Relaxed structures from a DFT study of these cases:
- Hf on Ga's site with added H near the interface of amorphous Al2O3 on amorphous InGaZnO4
- Hf on Ga's site near the interface of amorphous Al2O3 on amorphous InGaZnO4

They can include metastable forms and reference structures, such as a clean host or a free molecule. Learned potentials proposed many of the starting structures, and made any amorphous part.

A periodic cell (Al52Ga19HfIn20O158Zn20, charge +1), relaxed in r2SCAN:
270
Lattice="11 0 0 0 11 0 0 0 25.6374" pbc="T T T"
O 7.58 9.472 0.233
O 0.288 9.911 0.25
Ga 8.304 3.74 0.318
In 2.579 3.935 0.498
Zn 6.946 0.246 0.66
Zn 3.562 0.525 0.671
O 5.714 7.177 0.674
Ga 5.7 5.289 1.084
O 8.975 5.313 1.11
In 3.58 7.492 1.081
O 1.393 7.708 1.144
In 9.419 9.076 1.058
O 5.865 3.215 1.186
In 10.954 6.129 1.165
O 3.846 5.366 1.335
O 3.1 2.187 1.639
O 9.087 2.644 1.614
Zn 10.99 2.883 1.641
O 3.366 9.794 1.588
O 0.429 0.963 1.752
Zn 1.488 9.635 1.836
O 0.938 4.457 2.189
O 5.853 0.27 2.351
O 9.658 7.524 2.546
O 8.825 10.578 2.482
Ga 5.822 2.099 2.581
O 6.399 5.529 2.883
Zn 8.459 5.792 2.966
Ga 10.396 0.287 3.098
O 4.299 7.672 3.096
Ga 2.853 1.99 3.427
Zn 8.863 2.848 3.511
O 0.429 9.711 3.501
In 4.305 9.853 3.476
O 1.075 6.691 3.737
O 7.168 2.072 3.855
O 4.603 2.653 3.898
Zn 4.987 4.658 3.964
Ga 1.362 4.844 3.974
Ga 10.765 7.967 3.963
In 7.399 10.891 4.126
O 2.938 0.329 4.152
O 9.363 4.52 4.269
Zn 2.891 7.1 4.293
In 6.033 7.29 4.296
O 1.659 2.977 4.373
O 6.06 9.348 4.438
O 10.122 1.443 4.505
O 3.221 5.16 4.597
O 7.924 6.852 5.017
Zn 1.639 10.159 5.024
O 2.994 8.812 5.155
Ga 5.705 2.372 5.503
O 8.787 10.044 5.492
O 6.147 4.19 5.561
Zn 0.123 2.919 5.65
O 10.68 8.104 5.772
O 6.539 0.821 5.93
O 0.861 4.859 5.904
In 8.288 4.947 5.97
O 5.041 6.8 6.147
In 2.795 3.982 6.384
In 9.788 0.513 6.511
O 4.125 2.253 6.613
In 8.686 8.208 6.574
Zn 0.278 6.487 6.684
O 0.869 10.718 6.728
O 9.723 2.595 7.04
In 3.867 8.231 6.977
Zn 2.694 0.855 7.142
O 1.493 2.478 7.178
Zn 5.665 5.316 7.31
O 9.419 6.265 7.382
O 4.144 10.243 7.433
O 1.78 7.642 7.579
O 7.014 8.765 7.726
In 6.354 10.786 7.675
O 7.448 4.395 7.806
Ga 0.807 9.263 7.881
O 4.008 4.446 8.076
O 8.431 0.375 8.16
In 8.078 2.52 8.521
O 6.071 1.834 8.639
Ga 4.391 2.611 8.557
O 10.103 8.975 8.565
In 0.23 2.968 8.79
Zn 8.596 5.46 9.018
O 3.313 1.069 9.139
O 5.866 6.119 9.153
Ga 3.884 10.169 9.339
O 1.918 9.659 9.369
O 10.959 1.009 9.466
Zn 2.063 7.445 9.507
O 4.184 8.278 9.476
In 6.412 8.114 9.595
O 9.45 3.765 9.664
O 5.767 10.358 9.795
O 1.669 3.783 10.012
In 9.33 10.937 10.035
Ga 4.603 5.175 10.087
Ga 9.946 7.883 10.098
Zn 1.622 0.422 10.153
O 8.28 7.038 10.191
O 0.379 6.814 10.348
O 4.523 3.33 10.373
Zn 6.101 1.225 10.562
O 8.041 1.512 10.586
O 3.044 6.188 10.605
Ga 2.881 2.946 11.216
O 9.737 9.336 11.269
In 1.125 5.202 11.563
O 2.147 1.352 11.708
Hf 4.149 7.588 11.669
In 9.146 2.833 11.759
O 5.394 5.926 11.838
O 3.365 9.581 11.862
Zn 7.507 6.283 11.956
O 5.957 8.519 11.995
O 5.218 1.254 12.247
O 10.941 3.592 12.298
O 8.134 4.566 12.388
O 2.818 4.197 12.539
Zn 5.035 10.381 12.534
O 10.081 1.011 12.725
Ga 0.889 1.295 13.034
Ga 9.793 8.954 13.084
O 8.319 7.743 13.2
Zn 4.364 4.892 13.347
Ga 2.242 9.238 13.329
O 3.291 7.423 13.396
O 0.56 8.306 13.361
O 0.533 5.625 13.576
Ga 5.941 2.077 13.688
O 7.797 2.209 13.742
Ga 6.735 8.453 13.798
O 5.886 3.885 13.973
Al 7.76 4.098 14.049
O 1.472 10.804 13.966
Al 0.059 4.009 14.091
O 6.286 10.213 14.096
O 0.972 2.513 14.349
Al 0.634 6.996 14.585
O 9.477 9.937 14.582
In 9.316 1.071 14.783
O 9.422 3.828 14.848
O 7.464 5.622 15.014
O 3.117 9.262 15.056
O 5.734 7.639 15.212
O 4.131 5.731 15.264
Al 3.65 7.537 15.288
O 5.333 1.483 15.372
O 1.984 6.799 15.65
O 10.213 7.259 15.574
Al 1.961 10.464 15.693
Al 6.197 10.964 15.699
O 3.078 3.433 15.82
Al 5.822 5.718 15.802
O 0.67 4.301 16.032
Al 2.453 5.081 16.047
Al 8.656 6.507 16.03
Al 1.414 2.548 16.084
Al 9.836 8.991 16.054
O 7.844 0.332 16.23
O 2.27 1.036 16.32
O 8.19 8.258 16.347
Al 4.592 2.786 16.414
O 0.466 9.685 16.377
O 10.527 1.895 16.469
Al 9.796 3.586 16.669
O 5.742 4.131 16.745
O 5.529 9.768 16.795
Al 6.518 8.236 16.936
O 8.062 2.832 17.241
O 8.921 5.169 17.182
O 3.943 7.682 17.264
O 6.636 6.408 17.36
Al 7.269 4.354 17.616
O 2.725 10.171 17.662
Al 7.906 1.177 17.786
O 2.506 5.248 17.821
Al 4.188 9.322 17.848
O 4.302 1.968 17.933
O 1.538 2.616 18.055
Al 0.978 9.601 18.092
Al 2.637 1.085 18.151
Al 2.737 6.897 18.337
O 10.315 3.537 18.49
O 6.486 0.55 18.639
Al 10.889 1.815 18.649
Al 1.159 4.337 18.64
O 1.375 7.966 18.562
O 10.188 9.116 18.57
O 6.745 8.517 18.712
O 0.884 0.232 18.828
O 9.328 0.837 18.767
O 0.116 5.769 18.89
Al 7.203 6.802 19.149
Al 9.456 5.066 19.217
O 7.465 4.762 19.327
O 8.941 6.853 19.333
Al 10.693 7.458 19.284
Al 5.126 1.534 19.473
O 4.547 9.358 19.629
Al 9.476 10.322 19.665
Al 6.381 9.984 19.794
O 3.341 0.905 19.882
O 3.466 6.751 19.942
O 1.886 4.263 20.339
O 0.453 1.938 20.448
O 5.953 6.404 20.355
O 5.999 2.816 20.458
O 7.99 10.192 20.516
Al 0.976 0.219 20.724
Al 4.846 7.777 20.746
Al 6.159 4.638 20.793
O 5.568 0.367 20.876
O 9.775 4.72 20.944
O 2.07 9.774 20.851
Al 3.76 10.492 20.947
O 0.109 7.493 21.01
Al 2.957 5.49 21.063
O 10.446 10.388 21.09
Al 1.309 3.018 21.477
O 6.197 8.795 21.46
O 4.384 4.586 21.639
Al 6.604 1.668 21.824
Al 0.06 5.795 21.818
Al 1.667 8.187 21.779
O 3.615 8.244 22.015
Al 7.593 9.622 22.142
O 1.829 6.292 22.16
O 8.274 2.346 22.255
O 7.196 4.862 22.305
Al 8.88 4.201 22.394
O 1.004 0.486 22.538
O 2.701 2.469 22.501
O 0.444 3.987 22.641
O 3.872 10.94 22.76
Al 4.152 3.383 22.922
Al 10.613 10.251 22.878
O 6.986 0.106 23.011
O 9.062 9.082 22.995
O 5.619 2.411 23.131
O 9.79 5.944 23.096
Al 2.476 0.866 23.311
O 0.773 8.869 23.283
O 5.03 6.435 23.623
Al 4.147 7.904 23.642
Al 6.586 5.756 23.719
Al 5.352 10.824 23.744
Al 9.281 7.467 23.768
Al 8.716 1.727 23.875
O 10.007 0.532 24.198
O 9.323 3.543 24.214
O 7.585 7.163 24.206
Al 0.109 3.935 24.335
O 5.362 9.12 24.261
O 4.068 3.479 24.692
O 2.831 8.037 24.775
O 2.156 0.532 24.97
Al 5.722 2.648 25.023
Al 1.05 8.392 25.018
O 6.7 4.6 25.105
O 5.206 0.81 25.231
O 7.512 1.951 25.183
O 1.005 5.147 25.222
O 10.273 7.661 25.236
Al 6.56 8.215 25.213
O 0.595 2.576 25.352
Al 0.452 0.742 25.51

A periodic cell (Al52Ga19HfIn20O158Zn20, net moment 1 μB), relaxed in r2SCAN:
270
Lattice="11 0 0 0 11 0 0 0 25.6374" pbc="T T T"
O 7.585 9.482 0.21
O 0.293 9.919 0.232
Ga 8.298 3.755 0.317
In 2.572 3.94 0.494
Zn 6.968 0.258 0.673
Zn 3.569 0.533 0.678
O 5.712 7.178 0.653
In 9.422 9.085 1.049
Ga 5.696 5.291 1.081
O 8.971 5.327 1.101
In 3.577 7.5 1.072
O 1.392 7.717 1.129
O 5.861 3.219 1.174
In 10.954 6.138 1.174
O 3.841 5.376 1.308
O 3.098 2.195 1.632
O 9.083 2.654 1.6
Zn 10.985 2.887 1.641
O 3.364 9.794 1.57
O 0.422 0.968 1.738
Zn 1.486 9.642 1.833
O 0.945 4.457 2.173
O 5.842 0.281 2.333
O 8.812 10.602 2.443
O 9.656 7.537 2.532
Ga 5.814 2.109 2.577
O 6.394 5.522 2.868
Zn 8.457 5.804 2.97
Ga 10.385 0.291 3.086
O 4.29 7.67 3.08
Ga 2.844 2 3.424
Zn 8.861 2.854 3.506
O 0.419 9.718 3.487
In 4.295 9.853 3.468
O 1.063 6.693 3.704
O 7.167 2.077 3.84
O 4.594 2.659 3.892
Zn 4.987 4.665 3.976
Ga 1.35 4.847 3.969
Ga 10.758 7.972 3.96
O 2.923 0.33 4.126
In 7.388 10.896 4.11
O 9.38 4.525 4.253
Zn 2.88 7.1 4.277
In 6.03 7.287 4.285
O 1.642 2.981 4.361
O 6.058 9.342 4.405
O 10.116 1.455 4.483
O 3.212 5.163 4.585
O 7.931 6.84 4.985
Zn 1.628 10.169 5.022
O 2.983 8.817 5.131
Ga 5.686 2.375 5.505
O 8.789 10.046 5.452
Zn 0.115 2.936 5.648
O 6.148 4.187 5.558
O 10.681 8.112 5.767
O 6.49 0.804 5.899
O 0.857 4.877 5.894
In 8.304 4.939 5.965
O 5.038 6.796 6.132
In 2.787 4.007 6.395
In 9.782 0.523 6.482
In 8.673 8.211 6.545
O 4.107 2.268 6.614
Zn 0.276 6.5 6.698
O 0.865 10.73 6.729
O 9.708 2.615 7.022
In 3.855 8.233 6.955
Zn 2.675 0.867 7.148
O 1.482 2.499 7.177
Zn 5.672 5.327 7.305
O 9.415 6.278 7.377
O 4.126 10.242 7.438
O 1.775 7.651 7.587
O 7.002 8.773 7.7
In 6.334 10.793 7.665
O 7.445 4.408 7.805
Ga 0.803 9.276 7.89
O 8.413 0.389 8.119
O 4.011 4.458 8.088
In 8.073 2.528 8.514
O 6.064 1.84 8.629
Ga 4.384 2.615 8.56
O 10.097 8.996 8.587
In 0.222 2.978 8.791
Zn 8.595 5.471 9.012
O 3.299 1.083 9.141
O 5.863 6.132 9.152
Ga 3.874 10.175 9.345
O 1.913 9.672 9.381
O 10.934 1.033 9.503
Zn 2.072 7.459 9.517
O 4.18 8.289 9.526
In 6.42 8.126 9.58
O 9.444 3.774 9.666
O 5.755 10.373 9.798
O 1.673 3.778 10.019
In 9.309 10.899 9.977
Ga 4.593 5.179 10.065
Ga 9.951 7.883 10.113
Zn 1.603 0.434 10.158
O 8.284 7.037 10.202
O 4.529 3.335 10.38
O 0.392 6.822 10.367
Zn 6.106 1.232 10.558
O 8.047 1.5 10.578
O 3.048 6.185 10.617
Ga 2.887 2.942 11.218
O 9.752 9.342 11.283
In 1.139 5.203 11.564
O 2.149 1.351 11.72
In 9.156 2.826 11.739
Hf 4.157 7.595 11.674
O 5.403 5.936 11.845
Zn 7.507 6.272 11.947
O 3.364 9.586 11.886
O 5.953 8.534 12.026
O 5.223 1.261 12.254
O 10.941 3.6 12.3
O 8.137 4.553 12.395
Zn 5.05 10.385 12.524
O 2.821 4.186 12.551
O 10.083 1.036 12.767
Ga 0.894 1.301 13.046
Ga 9.791 8.95 13.087
O 8.321 7.733 13.217
Zn 4.375 4.899 13.328
Ga 2.243 9.241 13.339
O 3.29 7.423 13.406
O 0.562 8.309 13.382
O 0.552 5.621 13.591
Ga 5.936 2.081 13.697
O 7.788 2.209 13.773
Ga 6.737 8.455 13.802
O 5.883 3.891 13.989
O 1.47 10.807 13.981
Al 0.059 4.008 14.084
Al 7.765 4.09 14.054
O 6.295 10.216 14.11
O 0.983 2.525 14.361
Al 0.643 6.996 14.593
O 9.475 9.933 14.588
In 9.314 1.071 14.792
O 9.431 3.834 14.856
O 7.468 5.611 15.027
O 3.114 9.261 15.073
O 5.737 7.634 15.223
O 4.129 5.729 15.272
Al 3.65 7.535 15.287
O 5.332 1.483 15.385
O 10.219 7.255 15.583
O 1.985 6.801 15.668
Al 1.957 10.464 15.7
Al 6.202 10.966 15.706
O 3.079 3.432 15.835
Al 5.821 5.71 15.8
Al 8.662 6.504 16.029
Al 1.416 2.55 16.094
O 0.672 4.301 16.064
Al 2.458 5.081 16.053
Al 9.837 8.987 16.051
O 7.849 0.331 16.243
O 2.268 1.035 16.331
Al 4.593 2.784 16.422
O 8.194 8.251 16.358
O 0.462 9.686 16.389
O 10.532 1.896 16.485
Al 9.808 3.593 16.673
O 5.74 4.129 16.756
O 5.532 9.769 16.8
Al 6.517 8.23 16.935
O 8.065 2.837 17.245
O 8.927 5.173 17.191
O 3.949 7.683 17.27
O 6.635 6.402 17.367
Al 7.271 4.361 17.616
O 2.724 10.172 17.674
Al 7.907 1.183 17.792
O 2.515 5.249 17.829
Al 4.189 9.323 17.847
O 4.3 1.965 17.942
O 1.542 2.616 18.066
Al 0.977 9.602 18.102
Al 2.636 1.085 18.16
Al 2.74 6.9 18.337
O 10.316 3.539 18.497
O 6.487 0.552 18.642
Al 10.889 1.818 18.647
Al 1.157 4.34 18.634
O 1.376 7.965 18.566
O 10.191 9.118 18.586
O 6.747 8.516 18.712
O 0.882 0.235 18.832
O 9.327 0.843 18.775
O 0.115 5.773 18.888
Al 7.204 6.802 19.149
Al 9.457 5.067 19.219
O 7.468 4.761 19.33
O 8.94 6.853 19.341
Al 10.692 7.459 19.287
Al 5.125 1.531 19.478
O 4.548 9.358 19.628
Al 9.477 10.328 19.672
Al 6.381 9.983 19.793
O 3.338 0.902 19.891
O 3.467 6.755 19.943
O 1.882 4.27 20.337
O 5.952 6.403 20.352
O 0.452 1.942 20.451
O 6.001 2.814 20.456
O 7.989 10.195 20.517
Al 0.977 0.225 20.727
Al 4.849 7.777 20.745
Al 6.159 4.636 20.789
O 2.063 9.774 20.845
O 5.567 0.364 20.876
O 9.779 4.719 20.945
O 0.11 7.492 21.012
Al 3.757 10.483 20.951
Al 2.958 5.493 21.06
O 10.445 10.399 21.096
Al 1.309 3.024 21.475
O 6.203 8.792 21.454
O 4.384 4.583 21.628
Al 6.605 1.666 21.824
Al 0.065 5.796 21.82
Al 1.666 8.191 21.778
O 3.619 8.264 22.006
Al 7.592 9.624 22.142
O 1.836 6.3 22.158
O 8.274 2.347 22.25
O 7.194 4.866 22.299
Al 8.877 4.207 22.392
O 1.011 0.489 22.539
O 2.703 2.473 22.492
O 0.455 4 22.641
O 3.873 10.944 22.76
Al 4.152 3.385 22.917
Al 10.614 10.258 22.882
O 6.982 0.107 23.006
O 9.064 9.086 22.991
O 5.62 2.415 23.124
O 9.787 5.95 23.09
Al 2.481 0.875 23.311
O 0.773 8.874 23.276
O 5.027 6.438 23.588
Al 4.148 7.908 23.633
Al 6.582 5.762 23.712
Al 5.352 10.827 23.747
Al 9.279 7.471 23.765
Al 8.721 1.739 23.873
O 10.008 0.541 24.189
O 9.323 3.552 24.201
O 7.581 7.169 24.191
Al 0.107 3.948 24.334
O 5.363 9.121 24.251
O 4.064 3.481 24.684
O 2.829 8.039 24.759
O 2.162 0.548 24.969
Al 5.72 2.649 25.02
Al 1.049 8.395 25.012
O 6.697 4.605 25.093
O 5.207 0.816 25.224
O 7.512 1.958 25.173
O 0.999 5.162 25.216
O 10.273 7.668 25.226
Al 6.563 8.223 25.208
O 0.592 2.585 25.342
Al 0.457 0.75 25.507

A periodic cell (Al52Ga19HfIn20O158Zn20, net moment 1 μB), relaxed in r2SCAN:
270
Lattice="11 0 0 0 11 0 0 0 25.6374" pbc="T T T"
O 7.577 9.497 0.229
O 0.272 9.913 0.229
Ga 8.26 3.745 0.29
In 2.556 3.927 0.512
Zn 6.874 0.263 0.575
O 5.676 7.19 0.635
Zn 3.607 0.505 0.659
O 8.953 5.32 1.035
Ga 5.677 5.304 1.082
In 10.94 6.117 1.132
In 3.549 7.506 1.106
O 1.365 7.706 1.118
In 9.409 9.085 1.091
O 5.877 3.232 1.167
O 3.822 5.381 1.326
O 3.362 9.747 1.535
O 3.09 2.17 1.61
O 9.028 2.634 1.565
Zn 10.93 2.849 1.635
O 0.422 0.943 1.73
Zn 1.493 9.644 1.821
O 5.63 0.313 2.106
O 0.905 4.416 2.158
Ga 5.804 2.069 2.541
O 9.694 7.482 2.512
O 8.882 10.477 2.626
O 6.387 5.566 2.863
Zn 8.431 5.791 2.893
Ga 10.464 0.258 3.135
O 4.331 7.729 3.133
Ga 2.885 1.916 3.4
In 4.435 9.903 3.375
Zn 8.815 2.807 3.479
O 0.505 9.678 3.521
O 1.171 6.659 3.682
O 7.13 1.937 3.834
O 4.615 2.624 3.876
Ga 1.359 4.799 3.935
Ga 10.838 7.906 3.909
Zn 5.013 4.654 3.965
O 2.969 0.238 4.111
O 9.273 4.522 4.172
O 1.695 2.905 4.343
In 6.075 7.369 4.33
O 6.218 9.451 4.338
O 10.054 1.489 4.399
Zn 2.956 7.086 4.385
In 7.689 10.92 4.438
O 3.225 5.127 4.559
O 7.967 6.92 5.02
Zn 1.722 10.024 5.075
O 3.089 8.722 5.346
Ga 5.761 2.309 5.476
O 6.164 4.141 5.522
Zn 0.084 2.677 5.605
O 10.758 7.997 5.707
O 0.787 4.721 5.817
O 9.02 10.128 5.84
In 8.275 4.986 5.897
O 6.709 0.883 6.112
In 2.764 3.831 6.232
O 5.159 6.774 6.178
O 4.144 2.162 6.532
Zn 0.302 6.383 6.594
In 8.809 8.185 6.62
O 1.107 10.494 6.88
Zn 2.776 0.731 7.139
O 1.487 2.365 7.14
O 9.765 2.376 7.132
In 4.014 8.16 7.146
In 10.057 0.237 7.252
Zn 5.66 5.213 7.285
O 9.457 6.225 7.358
O 4.286 10.225 7.548
O 7.511 4.354 7.729
O 1.914 7.32 7.669
O 7.08 8.781 7.753
O 3.904 4.43 7.938
In 6.401 10.812 7.858
Ga 1.109 8.992 8.06
In 8.073 2.491 8.5
Ga 4.345 2.641 8.45
O 10.312 8.862 8.501
O 8.389 0.287 8.585
O 6.041 1.926 8.63
In 0.226 2.99 8.71
Zn 8.6 5.465 8.973
O 3.294 1.175 9.097
Zn 1.957 6.022 9.118
O 6.035 5.965 9.16
O 10.876 0.968 9.362
Ga 3.936 10.178 9.446
O 4.45 8.277 9.476
O 2.086 9.705 9.459
O 9.482 3.8 9.642
In 6.564 7.991 9.561
O 1.604 4.08 9.893
Zn 1.614 0.483 9.997
Ga 10.064 7.927 10.099
O 5.666 10.583 10.079
O 8.398 7.036 10.225
Ga 4.849 5.171 10.272
O 0.409 6.715 10.339
O 4.507 3.356 10.355
In 9.29 0.21 10.561
Zn 5.935 1.554 10.596
O 3.232 6.14 10.552
O 7.889 1.794 10.708
Ga 2.811 3.115 11.113
O 9.805 9.339 11.323
O 1.987 1.551 11.533
Hf 4.153 7.653 11.568
In 9.126 3.098 11.692
In 1.057 5.334 11.75
O 3.436 9.614 11.832
O 5.454 5.965 11.914
Zn 7.577 6.433 12.02
O 6.006 8.483 12.02
O 5.115 1.352 12.324
Zn 5.244 10.431 12.251
O 10.95 3.638 12.365
O 10.03 1.032 12.523
O 2.754 4.263 12.543
O 8.14 4.706 12.486
Ga 0.843 1.353 12.93
Ga 9.821 8.982 13.149
Zn 4.338 4.952 13.346
O 3.28 7.441 13.338
O 8.341 7.808 13.304
Ga 2.287 9.251 13.262
O 0.577 8.331 13.419
Ga 5.913 2.114 13.726
O 0.392 5.682 13.702
O 7.776 2.26 13.789
Ga 6.711 8.504 13.823
O 1.491 10.856 13.827
O 5.858 3.934 14.006
Al 7.724 4.14 14.098
O 6.32 10.276 14.064
Al 0.003 4.029 14.182
O 0.773 2.423 14.383
O 9.52 10.021 14.63
Al 0.594 7.072 14.682
In 9.293 1.133 14.785
O 9.372 3.838 14.913
O 3.082 9.294 15.026
O 7.447 5.664 15.054
Al 3.633 7.573 15.243
O 5.689 7.666 15.211
O 4.101 5.756 15.253
O 5.33 1.518 15.412
Al 1.919 10.524 15.566
O 1.985 6.826 15.666
O 10.2 7.338 15.701
Al 6.194 10.992 15.677
O 3.045 3.438 15.779
Al 5.791 5.75 15.796
O 0.673 4.309 16.007
Al 2.447 5.098 16.036
Al 1.372 2.556 16.089
Al 8.622 6.572 16.07
O 7.832 0.37 16.241
Al 9.805 9.079 16.173
O 2.237 1.048 16.293
O 8.13 8.323 16.332
O 0.492 9.741 16.332
Al 4.562 2.817 16.413
O 10.478 1.921 16.536
Al 9.712 3.593 16.721
O 5.691 4.176 16.761
O 5.506 9.804 16.769
Al 6.468 8.265 16.929
O 8.887 5.204 17.204
O 8.002 2.878 17.278
O 3.932 7.722 17.255
O 6.612 6.44 17.363
Al 7.215 4.414 17.632
O 2.738 10.23 17.701
Al 7.859 1.21 17.796
O 2.49 5.269 17.809
Al 4.182 9.36 17.842
O 4.259 2.011 17.933
O 1.514 2.64 18.037
Al 1.008 9.653 18.036
Al 2.616 1.107 18.138
Al 2.713 6.931 18.308
O 10.134 9.159 18.425
O 10.29 3.571 18.5
O 1.345 8.007 18.513
O 6.438 0.575 18.627
Al 10.852 1.838 18.627
Al 1.132 4.363 18.628
O 6.701 8.55 18.701
O 0.841 0.255 18.804
O 9.284 0.873 18.772
O 0.091 5.806 18.84
Al 9.428 5.116 19.201
Al 7.173 6.846 19.155
Al 10.678 7.494 19.227
O 7.439 4.822 19.335
O 8.919 6.912 19.306
Al 5.09 1.573 19.467
O 4.524 9.391 19.627
Al 9.457 10.337 19.618
Al 6.349 10.017 19.79
O 3.303 0.947 19.88
O 3.424 6.789 19.922
O 1.849 4.29 20.321
O 5.915 6.444 20.35
O 0.426 1.958 20.426
O 5.981 2.857 20.422
O 7.975 10.193 20.479
Al 0.953 0.239 20.698
Al 4.811 7.812 20.746
Al 6.127 4.675 20.791
O 2.045 9.792 20.814
O 5.544 0.41 20.861
O 9.754 4.767 20.918
Al 3.723 10.524 20.922
Al 2.922 5.521 21.04
O 0.097 7.526 20.955
O 10.432 10.382 21.044
O 6.17 8.835 21.445
Al 1.276 3.04 21.462
O 4.344 4.611 21.605
Al 6.585 1.714 21.801
Al 0.029 5.836 21.797
Al 1.645 8.214 21.759
O 3.583 8.268 22.008
O 1.793 6.317 22.137
Al 7.58 9.647 22.116
O 8.26 2.373 22.217
O 7.18 4.897 22.284
Al 8.867 4.236 22.378
O 0.986 0.499 22.507
O 2.668 2.496 22.489
O 0.402 4.007 22.618
O 3.837 10.958 22.718
Al 4.115 3.422 22.908
Al 10.592 10.264 22.851
O 6.966 0.133 22.969
O 9.042 9.1 22.964
O 5.601 2.483 23.083
O 9.756 5.986 23.063
Al 2.452 0.886 23.298
O 0.75 8.884 23.258
O 5.006 6.45 23.557
Al 4.121 7.915 23.638
Al 6.562 5.784 23.703
Al 5.325 10.831 23.681
Al 8.707 1.75 23.84
Al 9.251 7.494 23.764
O 9.986 0.541 24.155
O 9.302 3.562 24.177
O 7.554 7.193 24.191
O 5.346 9.139 24.237
Al 0.092 3.925 24.322
O 4.038 3.51 24.675
O 2.804 8.034 24.759
O 2.154 0.535 24.955
Al 5.699 2.685 24.984
Al 1.027 8.399 25.004
O 5.167 0.855 25.116
O 7.481 1.968 25.124
O 6.661 4.615 25.069
O 0.995 5.137 25.195
O 10.248 7.679 25.218
Al 6.542 8.247 25.211
O 0.559 2.563 25.331
Al 0.451 0.735 25.5
